Relaxed structures from a DFT study of hexafluoroacetylacetone (enol) adsorbed on fluorinated α-Al2O3(0001), with 15.3 bridging F per nm²

They can include metastable forms and reference structures, such as a clean host or a free molecule. Learned potentials proposed many of the starting structures, and made any amorphous part.

The free adsorbate (C5F6H2O2), relaxed in r2SCAN+rVV10:
15
C5F6H2O2
O 1.125 1.578 -0.77
C 1.177 0.411 -0.374
C 0.052 -0.328 0.101
C -1.154 0.306 0.113
O -1.345 1.538 -0.279
C -2.431 -0.36 0.592
F -2.206 -1.617 0.987
F -3.341 -0.384 -0.389
F -2.951 0.317 1.623
C 2.537 -0.315 -0.375
F 2.457 -1.441 -1.106
F 3.503 0.444 -0.87
F 2.867 -0.668 0.88
H 0.147 -1.348 0.437
H -0.436 1.868 -0.57

A slab (Al42C5F48H2O44), relaxed in r2SCAN+rVV10 with the first 28 atoms held:
141
Lattice="12.5758 0 0 -6.2879 10.891 0 0 0 27" pbc="T T F"
F 10.91 0.639 5
F 1.387 1.123 5.001
F 3.873 1.349 5.001
F 6.419 2.195 5.001
F 9.472 2.679 5
F -0.618 2.905 5
F 1.928 3.751 5
F 4.981 4.235 5
F 7.466 4.461 5
F -2.563 5.307 5
F 0.489 5.791 5
F 2.975 6.017 5
F 5.521 6.863 5
F -4.002 7.347 5
F -1.516 7.573 5
F 1.03 8.419 5.001
F 4.082 8.903 5
F 6.568 9.129 5
F -3.462 9.975 5
F -0.409 10.459 5
F 2.077 10.684 5
Al 5.391 1.038 5.824
Al 0.899 2.593 5.824
Al 8.984 4.149 5.824
Al 4.492 5.705 5.824
Al 0.001 7.261 5.824
Al -4.49 8.817 5.824
Al 3.594 10.373 5.824
Al 2.696 0.519 6.153
Al 10.78 2.075 6.152
Al 6.289 3.631 6.153
Al 1.797 5.186 6.152
Al -2.694 6.742 6.152
Al 5.391 8.298 6.152
Al 0.899 9.854 6.152
O 4.28 0.076 7.066
O 6.778 0.556 7.066
O 9.604 0.924 7.066
O -0.211 1.632 7.065
O 2.287 2.112 7.066
O 5.113 2.48 7.066
O 7.873 3.188 7.066
O 10.371 3.668 7.066
O 0.622 4.036 7.065
O 3.382 4.744 7.066
O 5.88 5.224 7.066
O 8.706 5.592 7.065
O -1.11 6.3 7.066
O 1.388 6.779 7.066
O 4.215 7.148 7.065
O 6.975 7.856 7.066
O -3.103 8.336 7.066
O -0.276 8.703 7.066
O 2.483 9.411 7.065
O 4.982 9.891 7.065
O -4.768 10.259 7.066
Al 0.001 0.001 7.881
Al 8.085 1.556 7.881
Al 3.594 3.112 7.883
Al -0.897 4.668 7.881
Al 7.187 6.223 7.881
Al 2.695 7.779 7.878
Al -1.796 9.336 7.881
Al 5.39 1.038 8.426
Al 0.9 2.594 8.426
Al 8.983 4.149 8.426
Al 4.492 5.704 8.425
Al -0.001 7.26 8.425
Al -4.49 8.817 8.426
Al 3.594 10.373 8.424
O 8.361 0.111 9.24
O 11.19 0.482 9.238
O 1.114 0.962 9.242
O 3.87 1.669 9.243
O 6.697 2.038 9.242
O 9.196 2.516 9.242
O -0.621 3.226 9.238
O 2.206 3.595 9.243
O 4.706 4.073 9.243
O 7.463 4.781 9.242
O -2.286 5.151 9.241
O 0.214 5.629 9.242
O 2.972 6.337 9.243
O 5.797 6.706 9.241
O 8.297 7.185 9.242
O -1.52 7.892 9.242
O 1.307 8.263 9.24
O 3.807 8.741 9.241
O 6.565 9.45 9.242
O -3.185 9.818 9.243
O -0.686 10.296 9.24
Al 2.696 0.52 10.165
Al 10.782 2.076 10.157
Al 6.29 3.63 10.165
Al 1.796 5.186 10.165
Al -2.695 6.742 10.164
Al 5.392 8.299 10.153
Al 0.896 9.855 10.159
Al 0.002 0.006 10.477
Al 8.085 1.554 10.478
Al 3.594 3.114 10.479
Al -0.899 4.667 10.478
Al 7.186 6.224 10.479
Al 2.691 7.78 10.472
Al -1.797 9.335 10.476
F 7.052 0.398 11.305
F 9.607 1.224 11.298
F -0.485 1.476 11.302
F 2.566 1.957 11.311
F 5.109 2.798 11.312
F 7.603 3.022 11.312
F -1.933 3.511 11.304
F 0.616 4.354 11.31
F 3.108 4.584 11.312
F 6.158 5.067 11.309
F 8.701 5.911 11.311
F -1.384 6.136 11.311
F 1.662 6.627 11.307
F 4.207 7.476 11.313
F 6.697 7.696 11.305
F -2.826 8.181 11.311
F -0.281 9.021 11.309
F 2.208 9.248 11.313
F 5.257 9.739 11.309
F -4.774 10.577 11.314
F -2.282 10.803 11.312
F 4.982 6.163 13.697
F 8.404 0.859 13.811
F 10.086 2.226 13.91
F 2.932 6.831 13.941
O 11.77 0.167 14.032
H 6.075 9.589 14.034
O 5.925 8.588 14.101
C 4.632 8.446 14.194
C 3.743 9.482 14.212
C 4.279 10.801 14.165
H 2.682 9.305 14.291
C 9.598 1.088 14.385
C 4.191 7.001 14.365
F 9.389 1.235 15.706
F 4.237 6.666 15.665

A slab (Al42C5F48H2O44), relaxed in r2SCAN+rVV10 with the first 28 atoms held:
141
Lattice="12.5758 0 0 -6.2879 10.891 0 0 0 27" pbc="T T F"
F 10.91 0.639 5
F 1.387 1.123 5.001
F 3.873 1.349 5.001
F 6.419 2.195 5.001
F 9.472 2.679 5
F -0.618 2.905 5
F 1.928 3.751 5
F 4.981 4.235 5
F 7.466 4.461 5
F -2.563 5.307 5
F 0.489 5.791 5
F 2.975 6.017 5
F 5.521 6.863 5
F -4.002 7.347 5
F -1.516 7.573 5
F 1.03 8.419 5.001
F 4.082 8.903 5
F 6.568 9.129 5
F -3.462 9.975 5
F -0.409 10.459 5
F 2.077 10.684 5
Al 5.391 1.038 5.824
Al 0.899 2.593 5.824
Al 8.984 4.149 5.824
Al 4.492 5.705 5.824
Al 0.001 7.261 5.824
Al -4.49 8.817 5.824
Al 3.594 10.373 5.824
Al 2.696 0.518 6.153
Al 10.78 2.074 6.153
Al 6.289 3.631 6.153
Al 1.797 5.186 6.152
Al -2.694 6.742 6.152
Al 5.391 8.298 6.152
Al 0.899 9.854 6.152
O 4.28 0.076 7.066
O 6.778 0.556 7.066
O 9.604 0.924 7.066
O -0.212 1.632 7.066
O 2.287 2.112 7.066
O 5.114 2.48 7.065
O 7.873 3.188 7.066
O 10.372 3.668 7.066
O 0.622 4.036 7.066
O 3.381 4.744 7.065
O 5.88 5.224 7.066
O 8.707 5.591 7.066
O -1.11 6.3 7.066
O 1.388 6.779 7.065
O 4.215 7.147 7.065
O 6.975 7.855 7.066
O -3.103 8.335 7.066
O -0.277 8.703 7.066
O 2.483 9.412 7.066
O 4.981 9.891 7.066
O -4.768 10.259 7.066
Al 0.001 0 7.882
Al 8.085 1.556 7.881
Al 3.594 3.112 7.879
Al -0.898 4.668 7.881
Al 7.188 6.223 7.883
Al 2.696 7.779 7.878
Al -1.797 9.336 7.881
Al 5.39 1.038 8.425
Al 0.898 2.592 8.426
Al 8.984 4.149 8.427
Al 4.494 5.705 8.425
Al -0.001 7.262 8.425
Al -4.491 8.816 8.426
Al 3.594 10.373 8.426
O 8.361 0.114 9.24
O 11.187 0.481 9.241
O 1.111 0.96 9.241
O 3.87 1.668 9.241
O 6.696 2.039 9.242
O 9.197 2.518 9.243
O -0.62 3.225 9.244
O 2.205 3.595 9.24
O 4.705 4.072 9.241
O 7.464 4.78 9.241
O -2.284 5.149 9.243
O 0.214 5.63 9.242
O 2.971 6.337 9.238
O 5.799 6.705 9.24
O 8.299 7.184 9.243
O -1.52 7.892 9.242
O 1.306 8.262 9.24
O 3.808 8.739 9.242
O 6.565 9.447 9.241
O -3.184 9.817 9.242
O -0.685 10.296 9.241
Al 2.693 0.517 10.164
Al 10.78 2.073 10.165
Al 6.289 3.632 10.163
Al 1.798 5.19 10.151
Al -2.694 6.742 10.165
Al 5.392 8.296 10.162
Al 0.897 9.856 10.161
Al 8.085 1.557 10.477
Al 3.594 3.108 10.473
Al -0.897 4.667 10.479
Al 7.187 6.223 10.481
Al 2.694 7.785 10.472
Al -1.797 9.336 10.477
Al 6.286 10.887 10.478
F 7.053 0.402 11.309
F 9.598 1.242 11.311
F -0.488 1.464 11.308
F 2.559 1.958 11.303
F 5.105 2.802 11.316
F 7.598 3.025 11.311
F -1.921 3.512 11.315
F 0.625 4.36 11.312
F 3.113 4.586 11.303
F 6.155 5.067 11.304
F 8.704 5.909 11.311
F -1.38 6.136 11.313
F 1.67 6.626 11.311
F 4.207 7.451 11.304
F 6.7 7.692 11.309
F -2.823 8.18 11.312
F -0.281 9.022 11.31
F 2.209 9.254 11.303
F 5.255 9.731 11.309
F -4.774 10.576 11.311
F -2.283 10.805 11.31
F 0.802 2.527 13.567
F 3.079 8.277 13.793
H 4.137 3.92 13.923
O 3.298 3.352 13.995
O 4.823 5.348 13.962
F 5.222 7.971 13.954
C 2.33 4.203 14.212
C 3.832 6.052 14.181
F -0.021 4.411 14.255
C 2.501 5.552 14.305
C 0.981 3.537 14.417
C 4.043 7.563 14.402
H 1.663 6.209 14.474
F 0.905 3.047 15.665
F 3.972 7.831 15.718

A slab (Al42C5F48H2O44), relaxed in r2SCAN+rVV10 with the first 28 atoms held:
141
Lattice="12.5758 0 0 -6.2879 10.891 0 0 0 27" pbc="T T F"
F 10.91 0.639 5
F 1.387 1.123 5.001
F 3.873 1.349 5.001
F 6.419 2.195 5.001
F 9.472 2.679 5
F -0.618 2.905 5
F 1.928 3.751 5
F 4.981 4.235 5
F 7.466 4.461 5
F -2.563 5.307 5
F 0.489 5.791 5
F 2.975 6.017 5
F 5.521 6.863 5
F -4.002 7.347 5
F -1.516 7.573 5
F 1.03 8.419 5.001
F 4.082 8.903 5
F 6.568 9.129 5
F -3.462 9.975 5
F -0.409 10.459 5
F 2.077 10.684 5
Al 5.391 1.038 5.824
Al 0.899 2.593 5.824
Al 8.984 4.149 5.824
Al 4.492 5.705 5.824
Al 0.001 7.261 5.824
Al -4.49 8.817 5.824
Al 3.594 10.373 5.824
Al 2.696 0.519 6.153
Al 10.78 2.074 6.153
Al 6.289 3.63 6.152
Al 1.797 5.186 6.152
Al -2.693 6.742 6.152
Al 5.39 8.299 6.152
Al 0.899 9.854 6.153
O 4.28 0.076 7.066
O 6.778 0.555 7.064
O 9.605 0.924 7.065
O -0.212 1.632 7.066
O 2.287 2.112 7.067
O 5.113 2.48 7.066
O 7.873 3.188 7.065
O 10.372 3.668 7.066
O 0.622 4.035 7.066
O 3.381 4.744 7.066
O 5.88 5.224 7.065
O 8.707 5.592 7.065
O -1.11 6.3 7.066
O 1.388 6.779 7.066
O 4.215 7.148 7.066
O 6.975 7.856 7.066
O -3.103 8.335 7.066
O -0.277 8.703 7.066
O 2.484 9.411 7.066
O 4.982 9.891 7.066
O -4.767 10.259 7.066
Al 0.001 0 7.882
Al 8.085 1.555 7.88
Al 3.594 3.112 7.884
Al -0.897 4.668 7.881
Al 7.188 6.223 7.878
Al 2.695 7.779 7.881
Al -1.795 9.335 7.882
Al 5.389 1.036 8.425
Al 0.9 2.593 8.427
Al 8.985 4.148 8.425
Al 4.491 5.706 8.424
Al 0 7.261 8.425
Al -4.489 8.817 8.425
Al 3.594 10.372 8.426
O 8.362 0.112 9.241
O 11.189 0.481 9.242
O 1.113 0.961 9.243
O 3.87 1.669 9.242
O 6.699 2.036 9.235
O 9.199 2.515 9.239
O -0.621 3.224 9.243
O 2.207 3.594 9.244
O 4.705 4.074 9.241
O 7.463 4.781 9.239
O -2.286 5.15 9.243
O 0.213 5.628 9.241
O 2.972 6.337 9.242
O 5.8 6.705 9.242
O 8.299 7.185 9.243
O -1.52 7.892 9.242
O 1.307 8.262 9.24
O 3.808 8.739 9.243
O 6.567 9.447 9.242
O -3.184 9.818 9.242
O -0.685 10.296 9.241
Al 2.696 0.52 10.165
Al 10.78 2.074 10.164
Al 6.29 3.626 10.15
Al 1.796 5.187 10.159
Al -2.693 6.742 10.164
Al 5.392 8.299 10.156
Al 0.898 9.855 10.163
Al 0.001 0 10.478
Al 8.086 1.554 10.476
Al 3.597 3.111 10.484
Al -0.898 4.667 10.478
Al 7.189 6.223 10.473
Al 2.693 7.781 10.478
Al -1.796 9.336 10.478
F 7.054 0.404 11.308
F 9.6 1.242 11.311
F -0.485 1.467 11.312
F 2.565 1.958 11.312
F 5.119 2.795 11.3
F 7.606 3.033 11.292
F -1.926 3.512 11.311
F 0.619 4.355 11.311
F 3.111 4.587 11.31
F 6.157 5.066 11.31
F 8.7 5.911 11.312
F -1.384 6.135 11.311
F 1.664 6.624 11.307
F 4.214 7.458 11.307
F 6.698 7.687 11.316
F -2.825 8.18 11.312
F -0.281 9.021 11.31
F 2.208 9.251 11.305
F 5.26 9.731 11.308
F -4.772 10.576 11.312
F -2.282 10.804 11.311
F 3.632 8.986 13.677
F 7.815 4.388 13.803
F 6.592 2.598 13.927
H 3.429 5.381 13.901
O 4.413 4.116 13.952
O 3.303 6.381 13.994
C 5.483 4.688 14.179
C 4.497 6.858 14.222
F 5.726 8.871 14.232
C 5.627 6.101 14.313
C 6.745 3.83 14.395
H 6.587 6.557 14.495
C 4.511 8.359 14.458
F 7.006 3.754 15.713
F 4.185 8.617 15.736

A slab (Al42C5F48H2O44), relaxed in r2SCAN+rVV10 with the first 28 atoms held:
141
Lattice="12.5758 0 0 -6.2879 10.891 0 0 0 27" pbc="T T F"
F 10.91 0.639 5
F 1.387 1.123 5.001
F 3.873 1.349 5.001
F 6.419 2.195 5.001
F 9.472 2.679 5
F -0.618 2.905 5
F 1.928 3.751 5
F 4.981 4.235 5
F 7.466 4.461 5
F -2.563 5.307 5
F 0.489 5.791 5
F 2.975 6.017 5
F 5.521 6.863 5
F -4.002 7.347 5
F -1.516 7.573 5
F 1.03 8.419 5.001
F 4.082 8.903 5
F 6.568 9.129 5
F -3.462 9.975 5
F -0.409 10.459 5
F 2.077 10.684 5
Al 5.391 1.038 5.824
Al 0.899 2.593 5.824
Al 8.984 4.149 5.824
Al 4.492 5.705 5.824
Al 0.001 7.261 5.824
Al -4.49 8.817 5.824
Al 3.594 10.373 5.824
Al 2.696 0.519 6.153
Al 10.78 2.074 6.152
Al 6.289 3.631 6.153
Al 1.797 5.186 6.152
Al -2.694 6.742 6.152
Al 5.391 8.298 6.152
Al 0.899 9.854 6.153
O 4.28 0.076 7.066
O 6.778 0.557 7.066
O 9.604 0.924 7.065
O -0.212 1.632 7.065
O 2.287 2.112 7.066
O 5.113 2.481 7.066
O 7.873 3.188 7.066
O 10.371 3.668 7.066
O 0.622 4.036 7.066
O 3.382 4.744 7.066
O 5.88 5.223 7.066
O 8.707 5.591 7.066
O -1.11 6.3 7.066
O 1.388 6.779 7.066
O 4.215 7.147 7.066
O 6.975 7.855 7.065
O -3.102 8.335 7.066
O -0.277 8.703 7.066
O 2.483 9.412 7.066
O 4.982 9.891 7.065
O -4.767 10.259 7.065
Al 0.001 0 7.881
Al 8.085 1.556 7.881
Al 3.594 3.112 7.882
Al -0.898 4.667 7.879
Al 7.187 6.224 7.881
Al 2.696 7.78 7.88
Al -1.796 9.336 7.882
Al 5.39 1.038 8.426
Al 0.899 2.592 8.425
Al 8.983 4.149 8.426
Al 4.493 5.705 8.425
Al 0 7.262 8.425
Al -4.49 8.816 8.425
Al 3.594 10.373 8.425
O 8.361 0.115 9.239
O 11.188 0.482 9.24
O 1.112 0.959 9.238
O 3.87 1.669 9.242
O 6.696 2.039 9.242
O 9.197 2.518 9.242
O -0.621 3.225 9.241
O 2.205 3.595 9.24
O 4.704 4.074 9.244
O 7.463 4.78 9.243
O -2.285 5.151 9.242
O 0.215 5.63 9.244
O 2.971 6.337 9.241
O 5.8 6.705 9.24
O 8.3 7.184 9.242
O -1.519 7.891 9.243
O 1.307 8.26 9.242
O 3.808 8.74 9.239
O 6.565 9.447 9.24
O -3.183 9.816 9.241
O -0.684 10.296 9.241
Al 2.694 0.517 10.162
Al 10.779 2.073 10.162
Al 6.288 3.631 10.164
Al 1.798 5.188 10.152
Al -2.693 6.743 10.164
Al 5.392 8.297 10.162
Al 0.898 9.856 10.161
Al 8.085 1.556 10.477
Al 3.594 3.108 10.479
Al -0.899 4.665 10.474
Al 7.187 6.224 10.477
Al 2.699 7.785 10.476
Al -1.795 9.337 10.479
Al -6.287 10.889 10.477
F 7.054 0.402 11.309
F 9.6 1.242 11.31
F -0.484 1.47 11.303
F 2.551 1.958 11.297
F 5.107 2.802 11.314
F 7.599 3.025 11.311
F -1.927 3.512 11.309
F 0.619 4.352 11.31
F 3.104 4.582 11.31
F 6.157 5.07 11.313
F 8.703 5.91 11.311
F -1.38 6.132 11.315
F 1.672 6.625 11.318
F 4.215 7.459 11.301
F 6.703 7.693 11.309
F -2.822 8.179 11.312
F -0.279 9.021 11.311
F 2.213 9.258 11.299
F 5.258 9.735 11.309
F -4.772 10.571 11.305
F -2.282 10.806 11.309
F 1.138 1.321 13.744
F 2.86 8.105 13.722
F -0.383 2.869 13.801
O 3.037 3.188 13.961
H 3.775 4.616 13.992
O 3.71 5.618 14.109
C 1.872 3.548 14.162
C 0.787 2.464 14.321
C 1.467 4.905 14.32
C 2.44 5.859 14.292
F 0.845 7.597 14.34
H 0.432 5.173 14.464
C 2.14 7.327 14.534
F 0.591 2.233 15.632
F 2.45 7.654 15.798

The free adsorbate (C5F6H2O2), relaxed in r2SCAN+rVV10:
15
C5F6H2O2
O 1.402 1.532 -0.179
C 0.198 1.283 -0.073
C -0.347 -0.033 0.016
C 0.529 -1.077 -0.014
O 1.825 -0.95 -0.122
C 0.089 -2.526 0.077
F -1.241 -2.626 0.172
F 0.631 -3.11 1.152
F 0.484 -3.203 -1.007
C -0.798 2.458 -0.01
F -1.358 2.51 1.212
F -0.21 3.618 -0.256
F -1.788 2.279 -0.902
H -1.408 -0.2 0.104
H 1.992 0.046 -0.172
